Relaxed structures from a DFT study of an interstitial N2 molecule in amorphous In-Ga-Zn oxide (In:Ga:Zn = 5:1:3)

They can include metastable forms and reference structures, such as a clean host or a free molecule. Learned potentials proposed many of the starting structures, and made any amorphous part.

A periodic cell (Ga8In40N2O96Zn24), relaxed in r2SCAN:
170
Lattice="13.0195 0 0 0 13.0195 0 0 0 13.0195" pbc="T T T"
O 5.529 0.588 0.054
In 12.864 6.349 0.118
O 10.794 10.481 0.101
O 0.545 8.475 0.19
In 1.251 1.132 0.273
In 2.744 8.953 0.334
O 9.515 2.324 0.526
O 12.175 0.559 0.62
O 11.098 7.232 0.583
In 8.96 7.308 0.566
In 3.879 12.403 0.623
In 11.593 2.752 0.684
In 7.886 3.731 0.746
O 6.972 7.997 0.658
O 3.941 5.203 0.811
Ga 6.257 9.669 0.928
O 2.49 10.923 0.856
In 2.054 4.247 1.008
O 5.875 3.169 1.148
In 5.153 6.958 1.142
In 11.82 9.115 1.395
Zn 9.065 0.646 1.487
O 0.564 2.794 1.452
Zn 9.347 10.781 1.549
O 7.371 10.951 1.712
O 4.751 9.022 1.796
Zn 5.728 1.277 1.935
O 2.367 0.649 2.012
O 0.637 5.797 2.005
O 9.681 8.931 2.065
Zn 12.069 12.724 2.373
O 11.039 3.735 2.461
O 2.15 8.654 2.501
Zn 1.573 10.723 2.518
O 12.664 10.85 2.549
O 8.918 6.219 2.65
O 10.101 12.365 2.558
O 4.82 12.572 2.605
O 7.533 0.697 2.684
In 4.711 4.112 2.68
O 7.939 3.864 2.804
O 5.638 5.933 2.828
O 2.695 3.606 2.913
Ga 1.595 2.014 3.267
Zn 0.954 7.416 3.278
Ga 9.644 4.457 3.409
O 12.13 8.321 3.409
In 12.595 4.728 3.461
In 6.528 11.793 3.512
O 0.095 0.81 3.565
O 5.411 2.306 3.602
In 10.177 7.579 3.638
Zn 7.292 5.79 3.674
In 3.797 9.252 3.683
N 7.172 8.26 3.78
Zn 3.246 12.768 3.81
N 7.645 9.227 3.982
In 7.517 2.211 4.115
O 2.547 10.998 4.176
O 10.894 5.636 4.332
Zn 9.606 12.226 4.412
O 0.619 3.279 4.465
O 5.375 10.389 4.539
In 12.393 10.204 4.572
O 2.773 1.369 4.814
O 0.902 6.223 4.81
O 9.158 3.349 4.93
O 4.184 4.464 5.012
In 2.153 4.563 5.074
O 4.325 7.719 5.075
O 7.782 12.42 5.119
Ga 12.774 0.647 5.317
O 10.439 10.637 5.268
O 10.854 0.598 5.529
In 4.599 2.408 5.519
O 6.958 5.614 5.577
O 9.351 7.709 5.553
O 0.86 9.181 5.551
O 0.046 11.9 5.821
Zn 4.999 6.029 5.88
O 6.667 2.413 5.996
Zn 10.331 2.366 6.112
Zn 10.738 5.792 6.258
In 5.259 9.143 6.261
Zn 0.588 7.469 6.355
In 1.862 10.74 6.501
In 7.773 3.998 6.744
O 11.422 3.953 6.687
O 0.391 1.643 6.751
Zn 7.973 6.934 6.765
O 3.222 12.309 6.803
In 10.28 8.86 6.946
Ga 7.339 12.136 6.902
In 10.947 12.021 6.979
O 1.487 4.431 7.089
O 11.73 7.226 7.163
In 2.32 1.025 7.275
Ga 0.018 3.386 7.317
O 6.302 10.665 7.302
O 3.831 2.403 7.425
O 9.152 5.439 7.432
O 6.403 7.819 7.414
O 3.553 9.666 7.371
O 11.623 10.139 7.643
O 9.203 2.53 7.701
O 6.318 0.323 7.842
O 4.488 5.505 7.819
O 8.961 11.907 7.813
Zn 4.522 11.435 7.933
O 1.334 7.588 8.183
Zn 7.619 1.673 8.395
O 8.896 8.466 8.489
O 11.958 12.765 8.602
O 6.804 3.538 8.702
In 10.354 4.09 8.705
In 2.165 5.632 8.672
Zn 7.074 9.396 8.686
O 1.434 10.673 8.755
In 4.691 3.615 8.925
O 12.304 3.151 9.044
In 5.407 6.914 9.139
In 12.335 7.224 9.207
In 2.817 8.874 9.231
O 1.711 0.73 9.327
In 12.375 10.857 9.389
O 5.133 8.941 9.599
Zn 5.687 0.283 9.722
Ga 8.682 11.84 9.698
In 12.576 1.239 9.83
O 0.341 5.583 9.777
O 7.338 6.395 9.84
O 2.807 4.008 9.928
O 10.472 6.127 9.89
O 3.372 6.867 9.912
Ga 8.964 7.28 9.916
O 4.381 11.821 9.855
O 7.876 0.504 10.062
O 7.343 10.69 10.126
O 4.726 1.866 10.302
O 12.094 8.923 10.427
O 10.273 11.235 10.441
In 2.246 11.818 10.411
O 9.38 3.632 10.495
In 7.373 4.471 10.598
In 2.613 2.043 10.74
Zn 5.481 10.387 10.797
Zn 0.258 4.138 11.002
O 5.264 4.634 11.015
O 10.95 1.101 11.154
O 2.384 9.73 11.174
O 0.07 11.59 11.274
Zn 10.314 9.514 11.378
In 8.986 1.65 11.466
O 0.577 2.225 11.46
Zn 10.218 5.074 11.63
O 9.123 8.097 11.557
In 3.498 5.665 11.673
Zn 0.464 9.638 11.671
O 7.26 2.806 11.909
O 2.62 0.112 12.015
In 11.171 12.319 12.16
In 5.15 2.651 12.273
O 1.475 5.335 12.298
O 11.841 4.474 12.441
O 3.994 7.564 12.546
O 3.06 2.74 12.729
O 8.538 5.38 12.652
O 5.578 10.857 12.676
O 8.814 12.776 12.75
Zn 6.979 12.276 12.855

A periodic cell (Ga8In40N2O96Zn24), relaxed in HSE06:
170
Lattice="13.0195 0 0 0 13.0195 0 0 0 13.0195" pbc="T T T"
O 5.488 0.584 0.084
In 12.868 6.351 0.141
O 10.793 10.486 0.106
O 0.548 8.479 0.2
In 1.204 1.145 0.252
In 2.749 8.955 0.334
O 9.518 2.334 0.521
O 12.155 0.566 0.615
O 11.109 7.248 0.573
In 8.973 7.305 0.564
In 11.578 2.774 0.694
In 7.886 3.732 0.727
O 6.989 7.984 0.671
In 3.81 12.486 0.689
O 3.936 5.217 0.805
Ga 6.277 9.66 0.931
O 2.541 10.911 0.873
In 2.058 4.234 0.989
O 5.883 3.179 1.125
In 5.163 6.967 1.138
O 0.548 2.81 1.407
In 11.818 9.122 1.393
Zn 9.061 0.65 1.496
Zn 9.351 10.781 1.572
O 4.774 9.007 1.798
O 7.371 10.941 1.75
Zn 5.736 1.292 1.95
O 2.343 0.647 1.965
O 0.632 5.789 2.012
O 9.695 8.925 2.069
Zn 12.08 12.736 2.377
O 11.047 3.736 2.473
O 2.17 8.64 2.496
Zn 1.583 10.7 2.513
In 4.702 4.126 2.641
O 12.675 10.854 2.555
O 10.107 12.374 2.567
O 7.535 0.722 2.706
O 8.937 6.228 2.676
O 4.817 12.601 2.651
O 7.956 3.884 2.777
O 5.634 5.932 2.812
O 2.711 3.577 2.863
Ga 1.642 1.999 3.273
Zn 0.953 7.414 3.271
Ga 9.654 4.475 3.403
O 12.136 8.336 3.398
In 12.605 4.716 3.456
In 6.519 11.792 3.52
O 0.12 0.82 3.576
O 5.416 2.364 3.589
In 10.2 7.58 3.639
Zn 7.285 5.788 3.661
In 3.813 9.237 3.67
N 7.205 8.275 3.822
Zn 3.276 12.719 3.9
N 7.676 9.235 4.021
In 7.506 2.264 4.091
O 2.551 10.96 4.178
O 10.922 5.639 4.326
O 0.658 3.296 4.442
Zn 9.608 12.224 4.422
O 5.371 10.378 4.531
In 12.396 10.218 4.568
O 2.808 1.365 4.788
O 0.915 6.24 4.819
O 9.151 3.365 4.911
O 4.144 4.479 5.009
In 2.134 4.587 5.109
O 4.314 7.728 5.08
O 7.777 12.379 5.115
Ga 12.788 0.645 5.324
O 10.464 10.649 5.275
O 10.873 0.604 5.545
In 4.593 2.442 5.497
O 6.958 5.611 5.573
O 9.393 7.709 5.556
O 0.817 9.2 5.592
O 0.051 11.902 5.824
Zn 4.999 6.03 5.874
O 6.655 2.438 5.963
Zn 10.319 2.377 6.094
Zn 10.743 5.788 6.257
In 5.235 9.147 6.259
Zn 0.595 7.474 6.376
In 1.837 10.733 6.533
O 0.432 1.658 6.735
O 11.425 3.948 6.685
In 7.762 3.997 6.741
Zn 7.98 6.936 6.75
O 3.189 12.306 6.799
Ga 7.336 12.126 6.897
In 10.299 8.839 6.968
In 10.947 12.024 6.984
O 1.465 4.45 7.107
O 11.736 7.218 7.19
In 2.332 1.025 7.308
Ga 0.012 3.382 7.326
O 6.279 10.668 7.285
O 3.833 2.403 7.403
O 9.147 5.422 7.421
O 6.396 7.824 7.393
O 3.534 9.661 7.376
O 9.188 2.542 7.682
O 11.583 10.154 7.673
O 6.332 0.324 7.834
O 4.501 5.5 7.825
O 8.961 11.922 7.804
Zn 4.497 11.419 7.929
O 1.343 7.577 8.211
Zn 7.629 1.67 8.405
O 8.89 8.429 8.471
O 11.968 12.764 8.601
O 6.785 3.531 8.691
In 10.335 4.078 8.694
In 2.153 5.624 8.701
Zn 7.075 9.391 8.652
O 1.431 10.674 8.772
In 4.677 3.609 8.915
O 12.272 3.134 9.03
In 5.41 6.913 9.119
In 12.332 7.207 9.222
In 2.824 8.86 9.241
O 1.714 0.727 9.337
In 12.377 10.861 9.393
O 5.116 8.924 9.588
Zn 5.663 0.281 9.692
Ga 8.685 11.844 9.687
In 12.562 1.241 9.828
O 0.332 5.574 9.785
O 7.324 6.38 9.848
O 4.369 11.812 9.848
O 2.803 3.986 9.904
O 10.462 6.117 9.88
O 3.384 6.847 9.917
Ga 8.953 7.264 9.916
O 7.894 0.506 10.06
O 7.347 10.687 10.074
O 4.718 1.862 10.299
O 12.097 8.914 10.411
O 10.265 11.237 10.448
In 2.245 11.81 10.427
O 9.361 3.629 10.48
In 7.353 4.449 10.574
In 2.612 2.038 10.742
Zn 5.503 10.376 10.781
Zn 0.258 4.147 11.03
O 5.254 4.615 11.022
O 10.94 1.076 11.143
O 2.379 9.722 11.168
O 0.056 11.573 11.275
O 0.574 2.227 11.437
Zn 10.317 9.511 11.377
In 8.987 1.641 11.473
Zn 10.208 5.065 11.617
O 9.131 8.085 11.55
In 3.511 5.673 11.684
Zn 0.463 9.617 11.66
O 7.263 2.805 11.9
O 2.581 0.114 12.022
In 11.17 12.312 12.158
In 5.152 2.646 12.264
O 1.48 5.352 12.308
O 11.833 4.488 12.451
O 3.988 7.564 12.561
O 3.07 2.753 12.703
O 8.555 5.38 12.672
O 5.646 10.82 12.655
O 8.787 12.796 12.763
Zn 6.954 12.279 12.875
